Relaxed structures from a DFT study of the aqueous cleavage of the Si-O bond of Si(CH3)(OH)2-OSiH3 (a cluster model of a low-k organosilicate) by water (helped by F⁻); 3 further explicit waters

They can include metastable forms and fragments. Learned potentials proposed many of the starting structures.

The reactants' complex (1 C, 1 F, 16 H, 7 O and 2 Si atoms, charge -1, singlet), relaxed in B3LYP-D4 in a continuum of water:
27
pbc="F F F"
C 2.165 2.057 1.783
Si 0.848 1.141 0.873
O -0.581 1.372 1.623
O 0.852 1.633 -0.691
O 1.164 -0.497 0.892
Si 2.351 -1.538 0.403
O -3.2 1.081 -1.518
F -2.741 0.256 0.873
O -1.359 -1.951 0.814
O -0.842 -2.317 -1.846
O -0.708 0.383 -2.453
H 3.152 1.876 1.328
H 1.973 3.142 1.765
H 2.208 1.733 2.835
H -1.437 0.943 1.308
H 0.276 1.151 -1.354
H 3.579 -1.322 1.207
H 2.664 -1.331 -1.032
H 1.851 -2.915 0.612
H -3.324 2.041 -1.471
H -3.059 0.787 -0.57
H -0.493 -1.559 1.031
H -1.97 -1.163 0.833
H -0.022 -2.829 -1.907
H -1.036 -2.25 -0.875
H -1.617 0.664 -2.182
H -0.694 -0.589 -2.281

The products' complex (1 C, 1 F, 16 H, 7 O and 2 Si atoms, charge -1, singlet), relaxed in B3LYP-D4 in a continuum of water:
27
pbc="F F F"
C 2.238 -2.413 -0.817
Si 0.96 -1.091 -0.966
O -0.443 -1.484 -0.171
O 1.571 0.29 -0.318
O -0.779 -0.243 2.203
Si 0.531 0.088 3.152
O 0.575 -0.927 -2.556
F -2.085 1.607 1.159
O -2.71 0.056 -0.884
O -0.01 2.469 -0.137
O -1.33 0.97 -3.039
H 3.155 -2.142 -1.364
H 2.504 -2.573 0.24
H 1.865 -3.366 -1.224
H -0.542 -1.121 0.746
H 0.99 1.095 -0.245
H 1.532 -0.982 2.928
H 1.118 1.41 2.816
H 0.153 0.094 4.59
H -0.098 -0.236 -2.791
H -1.335 0.53 1.83
H -2.029 -0.63 -0.723
H -2.565 0.685 -0.13
H 0.415 3.151 0.403
H -0.822 2.196 0.377
H -1.906 0.732 -2.265
H -0.955 1.834 -2.812

An intermediate (1 C, 1 F, 16 H, 7 O and 2 Si atoms, charge -1, singlet), relaxed in B3LYP-D4 in a continuum of water:
27
pbc="F F F"
C -0.412 2.05 1.054
Si -0.392 0.985 -0.481
O -1.808 0.717 -1.343
O 0.953 0.005 -0.778
O 0.148 2.213 -1.577
Si -0.579 3.264 -2.586
O -1.018 -0.582 0.652
F -1.126 -2.791 -0.444
O 1.02 -4.069 0.055
O 0.586 -0.993 2.838
O 2.292 -1.75 0.867
H -1.022 2.947 0.857
H -0.8 1.56 1.957
H 0.612 2.402 1.26
H -2.42 0.082 -0.947
H 1.554 0.418 -1.416
H -1.74 3.943 -1.946
H 0.407 4.307 -2.974
H -1.064 2.61 -3.831
H -1.049 -1.504 0.186
H -0.504 -0.71 1.487
H 0.146 -3.605 -0.137
H 0.834 -4.673 0.789
H 0.318 -1.756 3.371
H 1.294 -1.334 2.23
H 1.917 -2.625 0.601
H 1.851 -1.111 0.258
